Relaxed structures from a DFT study of CH2CH2CHC adsorbed on Ir(211)

They can include metastable forms and reference structures, such as a clean host or a free molecule. Learned potentials proposed many of the starting structures, and made any amorphous part.

A slab (C4H5Ir72), relaxed in rev-vdW-DF2 with the first 36 atoms held:
81
Lattice="10.5678 0 0 -2.1136 10.3543 0 0 0 25" pbc="T T F"
Ir 9.511 0.863 6
Ir 7.397 2.589 6
Ir 5.284 4.314 6
Ir 3.17 6.04 6
Ir 1.057 7.766 6
Ir -1.057 9.492 6
Ir 3.523 0 6.788
Ir 1.409 1.726 6.788
Ir -0.705 3.451 6.788
Ir 7.75 5.177 6.788
Ir 5.636 6.903 6.788
Ir 3.523 8.629 6.788
Ir 5.988 0.863 7.575
Ir 3.875 2.589 7.575
Ir 1.761 4.314 7.575
Ir -0.352 6.04 7.575
Ir 8.102 7.766 7.575
Ir 5.988 9.492 7.575
Ir 0 0 8.363
Ir 8.454 1.726 8.363
Ir 6.341 3.451 8.363
Ir 4.227 5.177 8.363
Ir 2.114 6.903 8.363
Ir 0 8.629 8.363
Ir 2.466 0.863 9.151
Ir 0.352 2.589 9.151
Ir 8.806 4.314 9.151
Ir 6.693 6.04 9.151
Ir 4.579 7.766 9.151
Ir 2.466 9.492 9.151
Ir 7.045 0 9.938
Ir 4.932 1.726 9.938
Ir 2.818 3.451 9.938
Ir 0.705 5.177 9.938
Ir -1.409 6.903 9.938
Ir 7.045 8.629 9.938
Ir 9.496 0.844 10.719
Ir 7.382 2.571 10.718
Ir 5.271 4.3 10.719
Ir 3.156 6.023 10.717
Ir 1.041 7.745 10.721
Ir -1.069 9.476 10.72
Ir 1.399 1.702 11.475
Ir 9.849 3.425 11.451
Ir 7.729 5.154 11.454
Ir 5.616 6.879 11.458
Ir 3.5 8.607 11.453
Ir 1.393 10.339 11.471
Ir 5.979 0.874 12.264
Ir 3.894 2.592 12.257
Ir 1.772 4.315 12.266
Ir -0.344 6.045 12.262
Ir 8.106 7.77 12.254
Ir 5.99 9.504 12.259
Ir 8.452 1.732 13.141
Ir 6.331 3.449 13.142
Ir 4.224 5.17 13.149
Ir 2.118 6.9 13.139
Ir -0.001 0.006 13.151
Ir 0.005 8.633 13.162
Ir 0.301 2.598 13.768
Ir 8.788 4.308 13.776
Ir 6.685 6.027 13.777
Ir 4.573 7.752 13.779
Ir 2.479 9.443 13.769
Ir 2.404 0.793 13.861
Ir 0.623 5.128 14.505
Ir 9.098 6.833 14.504
Ir 6.988 8.553 14.5
Ir 4.896 10.268 14.501
Ir 4.989 1.664 14.621
Ir 2.743 3.485 14.556
C 3.177 1.681 15.474
H 6.257 3.079 16.489
C 5.428 2.363 16.575
C 2.928 2.523 16.585
H 5.789 1.476 17.118
H 1.971 2.514 17.115
C 4.193 2.969 17.281
H 4.252 4.071 17.28
H 4.158 2.664 18.344

A slab (C4H5Ir72), relaxed in rev-vdW-DF2 with the first 36 atoms held:
81
Lattice="10.5678 0 0 -2.1136 10.3543 0 0 0 25" pbc="T T F"
Ir 9.511 0.863 6
Ir 7.397 2.589 6
Ir 5.284 4.314 6
Ir 3.17 6.04 6
Ir 1.057 7.766 6
Ir -1.057 9.492 6
Ir 3.523 0 6.788
Ir 1.409 1.726 6.788
Ir -0.705 3.451 6.788
Ir 7.75 5.177 6.788
Ir 5.636 6.903 6.788
Ir 3.523 8.629 6.788
Ir 5.988 0.863 7.575
Ir 3.875 2.589 7.575
Ir 1.761 4.314 7.575
Ir -0.352 6.04 7.575
Ir 8.102 7.766 7.575
Ir 5.988 9.492 7.575
Ir 0 0 8.363
Ir 8.454 1.726 8.363
Ir 6.341 3.451 8.363
Ir 4.227 5.177 8.363
Ir 2.114 6.903 8.363
Ir 0 8.629 8.363
Ir 2.466 0.863 9.151
Ir 0.352 2.589 9.151
Ir 8.806 4.314 9.151
Ir 6.693 6.04 9.151
Ir 4.579 7.766 9.151
Ir 2.466 9.492 9.151
Ir 7.045 0 9.938
Ir 4.932 1.726 9.938
Ir 2.818 3.451 9.938
Ir 0.705 5.177 9.938
Ir -1.409 6.903 9.938
Ir 7.045 8.629 9.938
Ir 9.507 0.84 10.714
Ir 7.398 2.556 10.682
Ir 5.27 4.296 10.705
Ir 3.155 6.027 10.709
Ir 1.041 7.75 10.717
Ir -1.059 9.484 10.707
Ir 1.392 1.706 11.46
Ir 9.845 3.426 11.452
Ir 7.72 5.159 11.463
Ir 5.613 6.869 11.477
Ir 3.503 8.609 11.46
Ir 1.39 10.333 11.461
Ir 8.113 7.784 12.245
Ir 5.983 0.884 12.26
Ir 3.858 2.597 12.265
Ir 1.784 4.338 12.262
Ir -0.35 6.049 12.253
Ir 6 9.491 12.258
Ir 8.459 1.726 13.127
Ir 6.37 3.427 13.086
Ir 2.126 6.901 13.131
Ir 0.007 8.626 13.149
Ir -2.113 10.347 13.14
Ir 4.19 5.16 13.307
Ir 2.466 0.838 13.796
Ir 0.319 2.567 13.777
Ir 8.828 4.292 13.777
Ir 4.545 7.797 13.794
Ir 2.46 9.492 13.792
Ir 6.687 6.002 13.914
Ir 4.905 1.725 14.543
Ir 0.619 5.123 14.491
Ir 9.098 6.825 14.495
Ir 6.972 8.545 14.499
Ir 4.887 10.297 14.499
Ir 2.659 3.335 14.562
C 5.56 4.472 14.657
C 5.491 3.501 15.76
H 6.505 3.281 16.134
C 3.088 4.058 16.469
H 2.97 5.153 16.451
C 4.497 3.656 16.902
H 2.319 3.639 17.136
H 4.463 2.7 17.45
H 4.905 4.406 17.612

A slab (C4H5Ir72), relaxed in rev-vdW-DF2 with the first 36 atoms held:
81
Lattice="10.5678 0 0 -2.1136 10.3543 0 0 0 25" pbc="T T F"
Ir 9.511 0.863 6
Ir 7.397 2.589 6
Ir 5.284 4.314 6
Ir 3.17 6.04 6
Ir 1.057 7.766 6
Ir -1.057 9.492 6
Ir 3.523 0 6.788
Ir 1.409 1.726 6.788
Ir -0.705 3.451 6.788
Ir 7.75 5.177 6.788
Ir 5.636 6.903 6.788
Ir 3.523 8.629 6.788
Ir 5.988 0.863 7.575
Ir 3.875 2.589 7.575
Ir 1.761 4.314 7.575
Ir -0.352 6.04 7.575
Ir 8.102 7.766 7.575
Ir 5.988 9.492 7.575
Ir 0 0 8.363
Ir 8.454 1.726 8.363
Ir 6.341 3.451 8.363
Ir 4.227 5.177 8.363
Ir 2.114 6.903 8.363
Ir 0 8.629 8.363
Ir 2.466 0.863 9.151
Ir 0.352 2.589 9.151
Ir 8.806 4.314 9.151
Ir 6.693 6.04 9.151
Ir 4.579 7.766 9.151
Ir 2.466 9.492 9.151
Ir 7.045 0 9.938
Ir 4.932 1.726 9.938
Ir 2.818 3.451 9.938
Ir 0.705 5.177 9.938
Ir -1.409 6.903 9.938
Ir 7.045 8.629 9.938
Ir 9.496 0.848 10.714
Ir 7.379 2.567 10.719
Ir 5.271 4.296 10.72
Ir 3.157 6.025 10.722
Ir 1.04 7.747 10.707
Ir -1.077 9.479 10.703
Ir 1.391 1.709 11.454
Ir 9.846 3.425 11.464
Ir 7.733 5.149 11.464
Ir 5.625 6.881 11.457
Ir 3.494 8.587 11.47
Ir 1.381 10.315 11.463
Ir -0.355 6.024 12.229
Ir 8.113 7.771 12.25
Ir 5.998 0.869 12.254
Ir 3.876 2.603 12.26
Ir 1.768 4.331 12.26
Ir 5.998 9.497 12.257
Ir 8.463 1.727 13.142
Ir 4.214 5.194 13.13
Ir -2.095 10.344 13.13
Ir 6.346 3.467 13.15
Ir 0.021 8.638 13.17
Ir 2.116 6.912 13.304
Ir 2.458 0.865 13.782
Ir 0.338 2.551 13.774
Ir 8.797 4.292 13.79
Ir 6.687 6.025 13.782
Ir 4.599 7.754 13.791
Ir 2.506 9.541 13.794
Ir 4.884 1.685 14.501
Ir 2.767 3.359 14.491
Ir 6.993 8.559 14.499
Ir 4.908 10.293 14.504
Ir 0.654 5.061 14.58
Ir 9.093 6.856 14.56
C 0.61 7.315 14.711
C 0.073 7.593 16.009
H -0.133 8.635 16.28
C 0.985 5.326 16.633
H 2.077 5.382 16.775
C 0.302 6.611 17.129
H 0.615 4.43 17.151
H -0.663 6.37 17.607
H 0.911 7.107 17.91

A slab (C4H5Ir72), relaxed in rev-vdW-DF2 with the first 36 atoms held:
81
Lattice="10.5678 0 0 -2.1136 10.3543 0 0 0 25" pbc="T T F"
Ir 9.511 0.863 6
Ir 7.397 2.589 6
Ir 5.284 4.314 6
Ir 3.17 6.04 6
Ir 1.057 7.766 6
Ir -1.057 9.492 6
Ir 3.523 0 6.788
Ir 1.409 1.726 6.788
Ir -0.705 3.451 6.788
Ir 7.75 5.177 6.788
Ir 5.636 6.903 6.788
Ir 3.523 8.629 6.788
Ir 5.988 0.863 7.575
Ir 3.875 2.589 7.575
Ir 1.761 4.314 7.575
Ir -0.352 6.04 7.575
Ir 8.102 7.766 7.575
Ir 5.988 9.492 7.575
Ir 0 0 8.363
Ir 8.454 1.726 8.363
Ir 6.341 3.451 8.363
Ir 4.227 5.177 8.363
Ir 2.114 6.903 8.363
Ir 0 8.629 8.363
Ir 2.466 0.863 9.151
Ir 0.352 2.589 9.151
Ir 8.806 4.314 9.151
Ir 6.693 6.04 9.151
Ir 4.579 7.766 9.151
Ir 2.466 9.492 9.151
Ir 7.045 0 9.938
Ir 4.932 1.726 9.938
Ir 2.818 3.451 9.938
Ir 0.705 5.177 9.938
Ir -1.409 6.903 9.938
Ir 7.045 8.629 9.938
Ir 9.496 0.842 10.713
Ir 7.384 2.57 10.716
Ir 5.266 4.302 10.712
Ir 3.15 6.021 10.719
Ir 1.039 7.745 10.721
Ir -1.074 9.471 10.717
Ir 1.388 1.701 11.454
Ir 9.845 3.426 11.458
Ir 7.725 5.152 11.465
Ir 5.614 6.885 11.457
Ir 3.502 8.608 11.458
Ir 1.388 10.334 11.456
Ir 5.992 0.876 12.257
Ir 3.887 2.591 12.262
Ir 1.789 4.303 12.295
Ir -0.337 6.041 12.263
Ir 8.102 7.778 12.259
Ir 5.983 9.515 12.268
Ir 10.56 0 13.143
Ir 8.461 1.733 13.124
Ir 6.34 3.457 13.114
Ir 4.239 5.188 13.124
Ir 2.119 6.912 13.153
Ir 0 8.63 13.159
Ir 2.418 0.829 13.766
Ir 0.334 2.578 13.776
Ir 8.799 4.312 13.78
Ir 6.683 6.044 13.784
Ir 4.571 7.762 13.781
Ir 2.438 9.466 13.763
Ir 2.771 3.411 14.529
Ir 0.639 5.11 14.507
Ir 9.099 6.842 14.503
Ir 6.977 8.572 14.505
Ir 4.846 1.682 14.594
Ir 4.885 10.325 14.571
C 6.441 1.353 15.843
C 4.188 2.6 16.38
H 3.375 3.444 16.38
H 5.724 4.119 16.676
H 3.709 1.788 16.949
C 6.543 2.152 16.925
C 5.427 3.147 17.117
H 7.393 2.117 17.615
H 5.22 3.331 18.186

A slab (C4H5Ir72), relaxed in rev-vdW-DF2 with the first 36 atoms held:
81
Lattice="10.5678 0 0 -2.1136 10.3543 0 0 0 25" pbc="T T F"
Ir 9.511 0.863 6
Ir 7.397 2.589 6
Ir 5.284 4.314 6
Ir 3.17 6.04 6
Ir 1.057 7.766 6
Ir -1.057 9.492 6
Ir 3.523 0 6.788
Ir 1.409 1.726 6.788
Ir -0.705 3.451 6.788
Ir 7.75 5.177 6.788
Ir 5.636 6.903 6.788
Ir 3.523 8.629 6.788
Ir 5.988 0.863 7.575
Ir 3.875 2.589 7.575
Ir 1.761 4.314 7.575
Ir -0.352 6.04 7.575
Ir 8.102 7.766 7.575
Ir 5.988 9.492 7.575
Ir 0 0 8.363
Ir 8.454 1.726 8.363
Ir 6.341 3.451 8.363
Ir 4.227 5.177 8.363
Ir 2.114 6.903 8.363
Ir 0 8.629 8.363
Ir 2.466 0.863 9.151
Ir 0.352 2.589 9.151
Ir 8.806 4.314 9.151
Ir 6.693 6.04 9.151
Ir 4.579 7.766 9.151
Ir 2.466 9.492 9.151
Ir 7.045 0 9.938
Ir 4.932 1.726 9.938
Ir 2.818 3.451 9.938
Ir 0.705 5.177 9.938
Ir -1.409 6.903 9.938
Ir 7.045 8.629 9.938
Ir 9.499 0.841 10.707
Ir 7.387 2.568 10.721
Ir 5.274 4.299 10.72
Ir 3.154 6.028 10.7
Ir 1.048 7.757 10.712
Ir -1.067 9.478 10.718
Ir 1.389 1.701 11.458
Ir 9.836 3.426 11.457
Ir 7.739 5.154 11.452
Ir 5.626 6.869 11.486
Ir 3.502 8.607 11.461
Ir 1.388 10.329 11.455
Ir 1.769 4.322 12.244
Ir -0.356 6.057 12.244
Ir 5.989 9.502 12.249
Ir 5.983 0.877 12.275
Ir 3.889 2.596 12.266
Ir 8.096 7.754 12.262
Ir 8.483 1.687 13.117
Ir 4.188 5.2 13.091
Ir 2.107 6.907 13.149
Ir -0.002 8.628 13.149
Ir 6.31 3.401 13.155
Ir -2.106 10.348 13.15
Ir 2.456 0.847 13.782
Ir 0.337 2.573 13.777
Ir 4.554 7.76 13.786
Ir 2.451 9.482 13.791
Ir 8.866 4.297 13.875
Ir 6.646 6.068 13.898
Ir 2.729 3.401 14.499
Ir 0.673 5.116 14.494
Ir 9.147 6.893 14.508
Ir 6.982 8.602 14.508
Ir 4.886 10.272 14.503
Ir 4.84 1.653 14.569
C 7.107 4.239 14.792
H 4.343 4.462 15.967
C 6.501 4.712 15.957
C 5.288 2.541 16.418
C 5.25 4.077 16.503
H 6.279 2.164 16.723
H 7.124 5.277 16.658
H 4.528 2.108 17.092
H 5.122 4.39 17.555
